Relaxed structures: P-4m2 CdZnTe2(100) [zincblende (110)] on P-6c2 BaTiSi3O9(0001)

5 cells of CdZnTe2(100) on 4 of BaTiSi3O9(0001), with [001] along [11-20]; the film is strained by +3.9% and +3.7% in the plane and −2.6% along its normal. The learned potential PET-MAD placed the film on the substrate, for up to three pairs of terminations. DFT then relaxed up to 6 Å on each side of the interface, with the rest of the substrate held and the rest of the film rigid, and the same atoms of each slab alone.

The interface (16 Ba, 25 Cd, 144 O, 48 Si, 50 Te, 16 Ti and 25 Zn atoms), relaxed in r2SCAN+rVV10:
324
Lattice="6.6303 0 0 0 22.9682 0 0 0 53.76" pbc="T T F"
O 3.287 9.592 6.67
O 3.287 21.076 6.67
O 6.511 2.586 6.767
O 6.511 14.07 6.767
O 5.566 5.208 6.954
O 5.566 16.692 6.954
Ba 0.018 0.508 7.933
Ti 6.35 3.944 7.874
Ba 0.018 11.992 7.933
Ti 6.35 15.428 7.874
Ba 3.499 5.801 7.959
Ba 3.499 17.285 7.959
Ti 3.304 9.646 8.313
Ti 3.304 21.13 8.313
O 0.952 5.213 8.926
O 0.952 16.697 8.926
O 4.8 3.751 9.024
O 1.562 9.628 9.02
O 4.174 11.181 8.986
O 4.8 15.235 9.024
O 1.562 21.112 9.02
O 4.174 22.665 8.986
O 4.162 8.155 9.066
O 4.162 19.639 9.066
O 0.729 2.524 9.227
O 0.729 14.008 9.227
Si 0.567 5.941 10.302
O 5.629 6.492 10.335
Si 0.567 17.425 10.302
O 5.629 17.976 10.335
O 1.503 7.313 10.378
Si 1.152 8.904 10.42
O 1.503 18.797 10.378
Si 1.152 20.388 10.42
Si 3.819 0.321 10.455
O 2.272 0.823 10.46
Si 1.607 2.352 10.528
Si 4.476 3.18 10.484
Si 4.982 7.986 10.463
O 6.168 9.096 10.533
Si 3.819 11.805 10.455
O 2.272 12.307 10.46
Si 1.607 13.836 10.528
Si 4.476 14.664 10.484
Si 4.982 19.47 10.463
O 6.168 20.58 10.533
O 4.835 1.585 10.6
O 4.835 13.069 10.6
O 2.867 3.378 10.67
O 2.867 14.862 10.67
O 5.099 3.976 11.721
O 0.883 5.139 11.669
O 1.754 9.635 11.714
O 4.175 10.841 11.684
O 5.099 15.46 11.721
O 0.883 16.623 11.669
O 1.754 21.119 11.714
O 4.175 22.325 11.684
O 4.054 8.08 11.762
O 4.054 19.564 11.762
O 0.744 2.346 11.884
O 0.744 13.83 11.884
Ba 0 0 12.861
Ti 0 3.828 12.861
Ba 3.315 5.742 12.861
Ti 3.315 9.57 12.861
Ba 0 11.484 12.861
Ti 0 15.312 12.861
Ba 3.315 17.226 12.861
Ti 3.315 21.054 12.861
O 5.883 2.409 13.965
O 1.603 3.89 13.965
O 5.775 5.185 13.965
O 2.568 8.151 13.965
O 4.918 9.633 13.965
O 2.46 10.927 13.965
O 5.883 13.893 13.965
O 1.603 15.375 13.965
O 5.775 16.669 13.965
O 2.568 19.635 13.965
O 4.918 21.117 13.965
O 2.46 22.411 13.965
Si 2.817 0.252 15.307
O 4.362 0.796 15.307
O 1.823 1.566 15.307
Si 5.003 2.313 15.307
Si 2.125 3.176 15.307
O 3.76 3.38 15.307
Si 6.132 5.994 15.307
O 1.047 6.538 15.307
O 5.138 7.308 15.307
Si 1.688 8.056 15.307
Si 5.44 8.918 15.307
O 0.445 9.122 15.307
Si 2.817 11.736 15.307
O 4.362 12.28 15.307
O 1.823 13.05 15.307
Si 5.003 13.798 15.307
Si 2.125 14.66 15.307
O 3.76 14.864 15.307
Si 6.132 17.478 15.307
O 1.047 18.022 15.307
O 5.138 18.792 15.307
Si 1.688 19.54 15.307
Si 5.44 20.402 15.307
O 0.445 20.606 15.307
O 5.883 2.409 16.649
O 1.603 3.89 16.649
O 5.775 5.185 16.649
O 2.568 8.151 16.649
O 4.918 9.633 16.649
O 2.46 10.927 16.649
O 5.883 13.893 16.649
O 1.603 15.375 16.649
O 5.775 16.669 16.649
O 2.568 19.635 16.649
O 4.918 21.117 16.649
O 2.46 22.411 16.649
Ba 0 0 17.753
Ti 0 3.828 17.753
Ba 3.315 5.742 17.753
Ti 3.315 9.57 17.753
Ba 0 11.484 17.753
Ti 0 15.312 17.753
Ba 3.315 17.226 17.753
Ti 3.315 21.054 17.753
O 0.747 2.409 18.857
O 5.028 3.89 18.857
O 0.855 5.185 18.857
O 4.062 8.151 18.857
O 1.713 9.633 18.857
O 4.171 10.927 18.857
O 0.747 13.893 18.857
O 5.028 15.375 18.857
O 0.855 16.669 18.857
O 4.062 19.635 18.857
O 1.713 21.117 18.857
O 4.171 22.411 18.857
Si 3.813 0.252 20.199
O 2.268 0.796 20.199
O 4.807 1.566 20.199
Si 1.627 2.313 20.199
Si 4.505 3.176 20.199
O 2.871 3.38 20.199
Si 0.498 5.994 20.199
O 5.583 6.538 20.199
O 1.492 7.308 20.199
Si 4.942 8.056 20.199
Si 1.19 8.918 20.199
O 6.186 9.122 20.199
Si 3.813 11.736 20.199
O 2.268 12.28 20.199
O 4.807 13.05 20.199
Si 1.627 13.798 20.199
Si 4.505 14.66 20.199
O 2.871 14.864 20.199
Si 0.498 17.478 20.199
O 5.583 18.022 20.199
O 1.492 18.792 20.199
Si 4.942 19.54 20.199
Si 1.19 20.402 20.199
O 6.186 20.606 20.199
O 0.672 2.38 21.486
O 4.076 8.174 21.548
O 1.687 9.661 21.535
O 4.168 10.925 21.543
O 0.731 13.901 21.537
O 4.089 19.634 21.546
O 1.715 21.144 21.491
O 4.249 22.375 21.459
O 5.023 3.817 21.596
O 0.78 5.165 21.59
O 5.076 15.337 21.583
O 0.838 16.719 21.577
Ti 3.32 21.113 22.507
Ba 6.579 22.962 22.488
Ti 3.268 9.582 22.628
Ti 0.03 3.726 22.688
Ba 6.583 11.481 22.736
Ti 0.155 15.348 22.676
Ba 3.329 5.643 22.808
Ba 3.576 17.298 22.9
O 2.362 22.587 23.4
O 1.862 15.286 23.496
O 1.702 3.481 23.604
O 2.554 8.092 23.626
O 2.415 10.99 23.745
O 2.686 19.716 23.676
O 4.627 21.407 23.807
O 4.754 9.674 23.878
O 5.854 2.144 23.972
O 5.786 4.836 24.018
O 6.15 13.977 23.97
O 0.319 20.821 24.14
O 6.198 16.739 24.151
O 5.196 18.985 24.72
O 5.151 7.168 24.806
O 0.399 9.034 24.823
Si 1.649 20.169 24.776
O 1.064 6.455 24.895
O 4.42 12.329 24.921
Si 5.484 20.605 24.879
Si 2.635 22.913 24.932
Si 1.681 7.996 24.977
Si 5.44 8.772 24.993
Si 2.228 14.795 24.997
O 3.886 14.967 24.983
Si 2.027 2.884 25.097
Si 6.181 5.902 25.145
Si 2.858 11.788 25.078
Si 5.024 13.836 25.08
O 4.141 0.454 25.232
Si 4.861 1.914 25.203
O 1.963 13.179 25.203
Si 6.345 17.921 25.229
O 1.712 1.247 25.304
O 3.678 3.024 25.285
O 1.155 18.736 25.403
O 2.216 21.464 25.727
O 1.23 3.785 26.101
O 1.615 15.762 26.064
O 2.598 10.99 26.443
O 5.54 21.065 26.385
O 5.001 9.215 26.521
Cd 2.754 8.742 27.059
Te 5.883 1.334 27.602
Cd 0.993 11.848 27.639
Te 5.725 13.867 27.568
Cd 0.541 21.669 27.582
Te 5.926 5.823 27.695
Te 6.036 18.247 27.829
Cd 0.915 15.953 28.031
Cd 0.824 3.586 28.156
Te 6.173 9.466 28.166
Te 2.686 21.337 29.411
Zn 4.167 0.73 29.528
Zn 4.103 18.883 29.489
Zn 4.152 5.423 29.621
Te 2.778 7.719 29.718
Te 2.765 12.07 29.825
Zn 4.188 14.281 29.809
Te 2.864 3.087 29.876
Te 2.828 16.543 29.885
Zn 4.282 9.885 29.952
Te 5.738 19.107 31.74
Cd 0.974 21.348 31.742
Te 5.779 0.64 31.755
Te 5.797 5.301 31.803
Cd 0.83 2.966 31.881
Cd 0.895 7.535 31.852
Cd 0.898 12.208 31.917
Te 5.849 14.458 31.862
Cd 0.826 16.837 31.89
Te 5.928 9.886 31.991
Zn 4.235 0.689 33.994
Te 2.766 2.985 33.992
Zn 4.235 5.283 33.994
Te 2.766 7.579 33.992
Zn 4.235 9.876 33.994
Te 2.766 12.172 33.992
Zn 4.235 14.47 33.994
Te 2.766 16.766 33.992
Zn 4.235 19.064 33.994
Te 2.766 21.36 33.992
Te 5.808 0.688 36.151
Cd 0.905 2.984 36.152
Te 5.808 5.282 36.151
Cd 0.905 7.578 36.152
Te 5.808 9.876 36.151
Cd 0.905 12.171 36.152
Te 5.808 14.469 36.151
Cd 0.905 16.765 36.152
Te 5.808 19.063 36.151
Cd 0.905 21.359 36.152
Zn 4.235 0.689 38.311
Te 2.766 2.985 38.309
Zn 4.235 5.283 38.311
Te 2.766 7.579 38.309
Zn 4.235 9.876 38.311
Te 2.766 12.172 38.309
Zn 4.235 14.47 38.311
Te 2.766 16.766 38.309
Zn 4.235 19.064 38.311
Te 2.766 21.36 38.309
Te 5.808 0.688 40.467
Cd 0.905 2.984 40.469
Te 5.808 5.282 40.467
Cd 0.905 7.578 40.469
Te 5.808 9.876 40.467
Cd 0.905 12.171 40.469
Te 5.808 14.469 40.467
Cd 0.905 16.765 40.469
Te 5.808 19.063 40.467
Cd 0.905 21.359 40.469
Zn 4.235 0.689 42.627
Te 2.766 2.985 42.625
Zn 4.235 5.283 42.627
Te 2.766 7.579 42.625
Zn 4.235 9.876 42.627
Te 2.766 12.172 42.625
Zn 4.235 14.47 42.627
Te 2.766 16.766 42.625
Zn 4.235 19.064 42.627
Te 2.766 21.36 42.625
Te 5.861 0.701 44.747
Te 5.861 5.295 44.747
Te 5.861 9.888 44.747
Te 5.861 14.482 44.747
Te 5.861 19.075 44.747
Cd 0.954 2.997 44.861
Cd 0.954 7.591 44.861
Cd 0.954 12.185 44.861
Cd 0.954 16.778 44.861
Cd 0.954 21.372 44.861
Zn 3.79 0.703 46.36
Zn 3.79 5.296 46.36
Zn 3.79 9.89 46.36
Zn 3.79 14.483 46.36
Zn 3.79 19.077 46.36
Te 2.685 2.999 47.097
Te 2.685 7.593 47.097
Te 2.685 12.187 47.097
Te 2.685 16.78 47.097
Te 2.685 21.374 47.097

The strained slab of P-4m2 CdZnTe2(100) [zincblende (110)] alone (25 Cd, 50 Te and 25 Zn atoms), relaxed in r2SCAN+rVV10:
100
Lattice="6.6303 0 0 0 22.9682 0 0 0 33.6" pbc="T T F"
Te 5.657 0.701 6.974
Te 5.657 5.296 6.976
Te 5.656 9.889 6.977
Te 5.655 14.483 6.976
Te 5.655 19.076 6.978
Cd 0.424 2.999 7.672
Cd 0.424 7.592 7.672
Cd 0.424 12.187 7.671
Cd 0.423 16.781 7.673
Cd 0.427 21.374 7.67
Zn 4.224 0.701 9.168
Te 2.754 2.999 9.207
Zn 4.224 5.295 9.169
Te 2.753 7.593 9.208
Zn 4.223 9.888 9.169
Te 2.753 12.186 9.207
Zn 4.223 14.482 9.169
Te 2.752 16.779 9.208
Zn 4.222 19.075 9.17
Te 2.754 21.374 9.208
Te 5.796 0.695 11.36
Cd 0.896 2.991 11.397
Te 5.797 5.288 11.361
Cd 0.896 7.584 11.398
Te 5.796 9.881 11.36
Cd 0.896 12.178 11.398
Te 5.796 14.475 11.36
Cd 0.895 16.772 11.398
Te 5.796 19.07 11.36
Cd 0.897 21.366 11.397
Zn 4.239 0.685 13.523
Te 2.77 2.981 13.521
Zn 4.239 5.279 13.523
Te 2.77 7.575 13.521
Zn 4.239 9.873 13.523
Te 2.77 12.169 13.521
Zn 4.239 14.466 13.523
Te 2.77 16.762 13.521
Zn 4.239 19.06 13.523
Te 2.77 21.356 13.521
Te 5.812 0.685 15.679
Cd 0.909 2.981 15.681
Te 5.812 5.278 15.679
Cd 0.909 7.574 15.681
Te 5.812 9.872 15.679
Cd 0.909 12.168 15.681
Te 5.812 14.466 15.679
Cd 0.909 16.761 15.681
Te 5.812 19.059 15.679
Cd 0.909 21.355 15.681
Zn 4.239 0.685 17.839
Te 2.77 2.981 17.837
Zn 4.239 5.279 17.839
Te 2.77 7.575 17.837
Zn 4.239 9.873 17.839
Te 2.77 12.169 17.837
Zn 4.239 14.466 17.839
Te 2.77 16.762 17.837
Zn 4.239 19.06 17.839
Te 2.77 21.356 17.837
Te 5.812 0.685 19.996
Cd 0.909 2.981 19.997
Te 5.812 5.278 19.996
Cd 0.909 7.574 19.997
Te 5.812 9.872 19.996
Cd 0.909 12.168 19.997
Te 5.812 14.466 19.996
Cd 0.909 16.761 19.997
Te 5.812 19.059 19.996
Cd 0.909 21.355 19.997
Zn 4.239 0.685 22.156
Te 2.77 2.981 22.154
Zn 4.239 5.279 22.156
Te 2.77 7.575 22.154
Zn 4.239 9.873 22.156
Te 2.77 12.169 22.154
Zn 4.239 14.466 22.156
Te 2.77 16.762 22.154
Zn 4.239 19.06 22.156
Te 2.77 21.356 22.154
Te 5.865 0.697 24.276
Te 5.865 5.291 24.276
Te 5.865 9.884 24.276
Te 5.865 14.478 24.276
Te 5.865 19.072 24.276
Cd 0.958 2.994 24.39
Cd 0.958 7.587 24.39
Cd 0.958 12.181 24.39
Cd 0.958 16.775 24.39
Cd 0.958 21.368 24.39
Zn 3.794 0.699 25.888
Zn 3.794 5.293 25.888
Zn 3.794 9.886 25.888
Zn 3.794 14.48 25.888
Zn 3.794 19.073 25.888
Te 2.689 2.996 26.626
Te 2.689 7.589 26.626
Te 2.689 12.183 26.626
Te 2.689 16.776 26.626
Te 2.689 21.37 26.626
